Relaxed surfaces of RbLi2SbBi2Te3Se3 (Cm)

Miller indices refer to the conventional cell with roughly a = 7.5 Å, b = 13.0 Å, c = 16.5 Å, beta = 106.5°. A slab's termination, or an adsorbate's site, needn't be the most stable one. Unless it was free, the lattice is the bulk crystal's, which may come from another functional.

A (001) slab (4 Bi, 4 Li, 2 Rb, 2 Sb, 6 Se and 6 Te atoms), relaxed in r2SCAN+rVV10 with the first 16 atoms held:
24
Lattice="7.4533 0 0 3.7266 6.4721 0 0 0 31.669" pbc="T T F"
Sb 5.064 0 12.316
Bi 1.34 2.124 12.428
Bi 5.067 4.348 12.428
Se 7.404 0 14.024
Se 3.774 2.277 14.106
Se 7.501 4.195 14.106
Li 6.248 2.028 15.053
Li 9.975 4.444 15.053
Li 3.421 2.052 16.61
Li 7.147 4.42 16.61
Se 2.282 0 17.629
Se 5.889 2.273 17.556
Se 9.615 4.199 17.556
Bi 8.331 2.105 19.244
Bi 4.604 4.367 19.244
Sb 4.592 0 19.313
Rb 7.474 4.204 8.293
Te 2.556 0.041 10.517
Te 6.2 2.07 10.636
Te 2.538 4.381 10.636
Te 3.519 2.108 21.025
Te 7.14 4.416 21.023
Te 10.787 6.422 21.151
Rb 8.439 2.219 23.366

A (010) slab (8 Bi, 8 Li, 4 Rb, 4 Sb, 12 Se and 12 Te atoms), relaxed in r2SCAN+rVV10:
48
Lattice="7.4533 0 0 2.7915 15.769 0 0 0 26.9255" pbc="T T F"
Rb 2.929 15.731 7.784
Te 2.405 2.754 7.983
Se 3.087 9.794 7.972
Se 4.675 6.05 8.056
Te 5.427 13.124 8.114
Bi 7.494 4.546 8.332
Bi 7.771 11.237 8.285
Li 5.186 8.412 8.488
Li 2.596 7.45 8.599
Sb 3.667 4.465 9.889
Sb 4.112 11.333 9.862
Te 6.079 2.655 10.007
Te 9.159 13.078 10.034
Se 6.721 9.569 10.08
Se 1.133 6.172 10.181
Li 5.279 8.689 12.293
Rb 10.196 15.745 12.253
Te 2.459 2.562 12.374
Li 2.499 7.043 12.387
Te 5.358 13.169 12.384
Bi 7.428 4.329 12.512
Se 4.9 6.109 12.525
Bi 7.843 11.388 12.526
Se 2.86 9.605 12.583
Se 6.587 9.605 14.342
Bi 3.702 4.329 14.413
Se 1.174 6.109 14.4
Bi 4.117 11.388 14.4
Li 6.226 7.043 14.539
Te 9.084 13.169 14.542
Te 6.186 2.562 14.552
Li 1.552 8.689 14.633
Rb 6.469 15.745 14.672
Se 4.859 6.172 16.744
Se 2.995 9.569 16.845
Te 2.352 2.655 16.918
Te 5.432 13.078 16.891
Sb 7.394 4.465 17.037
Sb 7.839 11.333 17.064
Li 6.322 7.45 18.327
Li 8.913 8.412 18.438
Bi 3.768 4.546 18.593
Bi 4.044 11.237 18.641
Te 9.153 13.124 18.812
Te 6.131 2.754 18.943
Se 8.402 6.05 18.87
Se 6.813 9.794 18.953
Rb 6.656 15.731 19.141

A (001) slab (4 Bi, 4 Li, 2 Rb, 2 Sb, 6 Se and 6 Te atoms), relaxed in r2SCAN+rVV10 with the first 8 atoms held:
24
Lattice="7.4533 0 0 3.7266 6.4721 0 0 0 30.1123" pbc="T T F"
Te 6.251 2.093 12.368
Te 2.525 4.379 12.368
Te 2.407 0 12.484
Rb 3.764 2.198 15.059
Rb 7.49 4.274 15.059
Te 2.555 0 17.64
Te 6.234 2.092 17.735
Te 9.96 4.38 17.735
Li 6.239 2.121 8.152
Li 2.512 4.351 8.152
Se 5.077 0 8.924
Se 8.665 2.29 8.875
Se 4.938 4.182 8.875
Bi 3.698 2.132 10.564
Bi 7.424 4.34 10.564
Sb 7.452 0 10.699
Sb 4.986 0 19.343
Bi 1.307 2.149 19.577
Bi 5.033 4.323 19.577
Se 7.433 0 21.194
Se 3.774 2.313 21.248
Se 7.5 4.159 21.248
Li 6.209 2.08 21.952
Li 9.936 4.392 21.952

A (001) slab (8 Bi, 8 Li, 4 Rb, 4 Sb, 12 Se and 12 Te atoms), relaxed in r2SCAN+rVV10 with the first 28 atoms held:
48
Lattice="7.4533 0 0 3.7266 6.4721 0 0 0 47.438" pbc="T T F"
Li 6.248 2.028 15.053
Li 9.975 4.444 15.053
Li 3.421 2.052 16.61
Li 7.147 4.42 16.61
Se 2.282 0 17.629
Se 5.889 2.273 17.556
Se 9.615 4.199 17.556
Bi 8.331 2.105 19.244
Bi 4.604 4.367 19.244
Sb 4.592 0 19.313
Te 3.46 2.093 21.028
Te 7.187 4.379 21.028
Te 7.069 0 21.144
Rb 8.426 2.198 23.719
Rb 4.699 4.274 23.719
Te 7.217 0 26.3
Te 3.442 2.092 26.395
Te 7.169 4.38 26.395
Sb 2.273 0 28.085
Bi 6.002 2.124 28.197
Bi 9.729 4.348 28.197
Se 4.612 0 29.793
Se 8.436 2.277 29.875
Se 4.709 4.195 29.875
Li 3.457 2.028 30.822
Li 7.184 4.444 30.822
Li 8.082 2.052 32.379
Li 4.356 4.42 32.379
Rb 7.475 4.197 8.294
Te 2.562 0.052 10.506
Te 6.189 2.067 10.637
Te 2.549 4.377 10.628
Sb 8.796 6.442 12.312
Bi 1.326 2.131 12.42
Bi 5.091 4.368 12.425
Se 7.406 0.002 14.015
Se 3.773 2.301 14.102
Se 7.505 4.193 14.105
Se 3.114 2.28 33.328
Se 6.81 4.17 33.327
Se 6.914 0.015 33.4
Bi 5.542 2.103 35.008
Bi 9.267 4.372 34.993
Sb 5.527 6.47 35.107
Te 8.189 2.113 36.797
Te 4.33 4.425 36.797
Te 7.98 6.405 36.919
Rb 5.636 2.21 39.121
